Relaxed crystal structures

CoCrZrO5 (P4/nmm), relaxed in r2SCAN+U:
{"group": "P4/nmm", "origin": 2, "cell": {"a": 3.675, "c": 14.882}, "sites": [["Co", "2c", 0.25, 0.25, 0.222], ["Cr", "2c", 0.25, 0.25, 0.4563], ["Zr", "2c", 0.25, 0.25, 0.915], ["O", "2a", 0.75, 0.25, 0], ["O", "2b", 0.75, 0.25, 0.5], ["O", "2c", 0.25, 0.25, 0.3395], ["O", "4f", 0.75, 0.25, 0.1694]]}

CoCrZrO5 (P21/c), relaxed in r2SCAN+U:
{"group": "P2_1/c", "cell": {"a": 5.837, "b": 8.295, "c": 6.812, "beta": 91.1}, "sites": [["Co", "4e", 0.0049, 0.1583, 0.0907], ["Cr", "4e", 0.2461, 0.5035, 0.9889], ["Zr", "4e", 0.4948, 0.169, 0.884], ["O", "4e", 0.0043, 0.096, 0.3657], ["O", "4e", 0.2601, 0.5005, 0.4998], ["O", "4e", 0.2734, 0.6982, 0.8666], ["O", "4e", 0.2869, 0.1997, 0.6278], ["O", "4e", 0.4956, 0.5695, 0.1669]]}

CoCrZrO5 (Cc), relaxed in r2SCAN+U:
{"group": "Cc", "cell": {"a": 10.576, "b": 5.066, "c": 7.088, "beta": 112.42}, "sites": [["Cr", "4a", 0, 0.0055, 0], ["Zr", "4a", 0.3595, 0.0129, 0.756], ["Co", "4a", 0.6382, 0.0102, 0.7457], ["O", "4a", 0.0002, 0.1873, 0.2527], ["O", "4a", 0.0759, 0.3412, 0.9534], ["O", "4a", 0.912, 0.3208, 0.5453], ["O", "4a", 0.3114, 0.656, 0.8575], ["O", "4a", 0.6733, 0.6581, 0.6567]]}

CoCrZrO5 (Cc), relaxed in r2SCAN+U:
{"group": "Cc", "cell": {"a": 10.601, "b": 5.139, "c": 7.003, "beta": 112.77}, "sites": [["Cr", "4a", 0, 0.015, 0], ["Zr", "4a", 0.3676, 0.0137, 0.7477], ["Co", "4a", 0.6504, -0.0176, 0.7473], ["O", "4a", -0.0062, 0.1515, 0.2597], ["O", "4a", 0.0728, 0.3507, 0.957], ["O", "4a", 0.9072, 0.3006, 0.5357], ["O", "4a", 0.3247, 0.681, 0.8807], ["O", "4a", 0.6711, 0.6251, 0.6522]]}

CoCrZrO5 (P21/c), relaxed in r2SCAN+U:
{"group": "P2_1/c", "cell": {"a": 24.748, "b": 5.029, "c": 5.263, "beta": 97.2}, "sites": [["Cr", "4e", 0.0449, -0.0025, 0.7056], ["Co", "4e", 0.1012, 0.0001, 0.3182], ["Cr", "4e", 0.1893, 0.4989, 0.2196], ["Co", "4e", 0.2433, 0.4973, 0.8283], ["Zr", "4e", 0.3462, 0.9652, 0.73], ["Zr", "4e", 0.4419, 0.0366, 0.3044], ["O", "4e", 0.0297, 0.8538, 0.3458], ["O", "4e", 0.074, 0.3, 0.5127], ["O", "4e", 0.1167, 0.8421, 0.6622], ["O", "4e", 0.1728, 0.3496, 0.8657], ["O", "4e", 0.217, 0.7999, 0.0247], ["O", "4e", 0.2642, 0.3453, 0.174], ["O", "4e", 0.312, 0.632, 0.8483], ["O", "4e", 0.384, 0.2361, 0.0023], ["O", "4e", 0.4051, 0.7494, 0.0439], ["O", "4e", 0.4854, 0.3294, 0.1573]]}

CoCrZrO5 (P-1), relaxed in r2SCAN+U:
{"group": "P-1", "cell": {"a": 24.676, "b": 5.132, "c": 5.358, "alpha": 89.33, "beta": 97.28, "gamma": 90.38}, "sites": [["Cr", "2i", 0.0452, 0.009, 0.7034], ["Co", "2i", 0.0428, 0.504, 0.2225], ["Co", "2i", 0.1044, -0.0012, 0.2949], ["Cr", "2i", 0.0993, 0.5059, 0.8127], ["Cr", "2i", 0.1915, 0.5034, 0.2159], ["Co", "2i", 0.1868, 0.0028, 0.735], ["Co", "2i", 0.2453, 0.4845, 0.8019], ["Cr", "2i", 0.2447, 0.0008, 0.3293], ["Zr", "2i", 0.3484, 0.9634, 0.7285], ["Zr", "2i", 0.3481, 0.5307, 0.2263], ["Zr", "2i", 0.4423, 0.0344, 0.3019], ["Zr", "2i", 0.4427, 0.4606, 0.8008], ["O", "2i", 0.0254, 0.8648, 0.3536], ["O", "2i", 0.0286, 0.6636, 0.8519], ["O", "2i", 0.074, 0.3092, 0.5194], ["O", "2i", 0.0733, 0.1871, 0.9805], ["O", "2i", 0.1129, 0.8382, 0.6675], ["O", "2i", 0.1182, 0.6377, 0.1609], ["O", "2i", 0.174, 0.3656, 0.8681], ["O", "2i", 0.1783, 0.172, 0.366], ["O", "2i", 0.2162, 0.8232, 0.0519], ["O", "2i", 0.216, 0.6968, 0.5151], ["O", "2i", 0.2666, 0.3451, 0.1781], ["O", "2i", 0.2716, 0.1378, 0.6684], ["O", "2i", 0.3131, 0.6365, 0.8536], ["O", "2i", 0.3134, 0.8566, 0.3487], ["O", "2i", 0.3846, 0.2345, -0.0024], ["O", "2i", 0.3849, 0.2598, 0.4953], ["O", "2i", 0.4068, 0.7484, 0.0435], ["O", "2i", 0.4068, 0.7449, 0.5423], ["O", "2i", 0.4858, 0.3256, 0.1526], ["O", "2i", 0.4856, 0.1732, 0.6524]]}

CoCrZrO5 (P-1), relaxed in r2SCAN+U:
{"group": "P-1", "cell": {"a": 5.634, "b": 6.314, "c": 10.442, "alpha": 85.63, "beta": 89.83, "gamma": 63.77}, "sites": [["Co", "2i", 0.2359, 0.0224, 0.4007], ["Co", "2i", 0.2535, 0.5002, 0.0002], ["Cr", "2i", 0.2491, 0.4982, 0.4947], ["Cr", "2i", 0.3958, 0.7046, 0.7172], ["Zr", "2i", 0.1281, 0.26, 0.7652], ["Zr", "2i", 0.2261, 0.0441, 0.1007], ["O", "2i", 0.0221, 0.9669, 0.7345], ["O", "2i", 0.0459, 0.4077, 0.1158], ["O", "2i", 0.0762, 0.8028, 0.0661], ["O", "2i", 0.1209, 0.2669, 0.5242], ["O", "2i", 0.2535, 0.5183, 0.3201], ["O", "2i", 0.262, 0.4847, 0.6796], ["O", "2i", 0.3787, 0.7341, 0.5178], ["O", "2i", 0.3829, 0.1968, 0.9336], ["O", "2i", 0.4426, 0.6159, 0.8936], ["O", "2i", 0.4844, 0.0359, 0.2652]]}
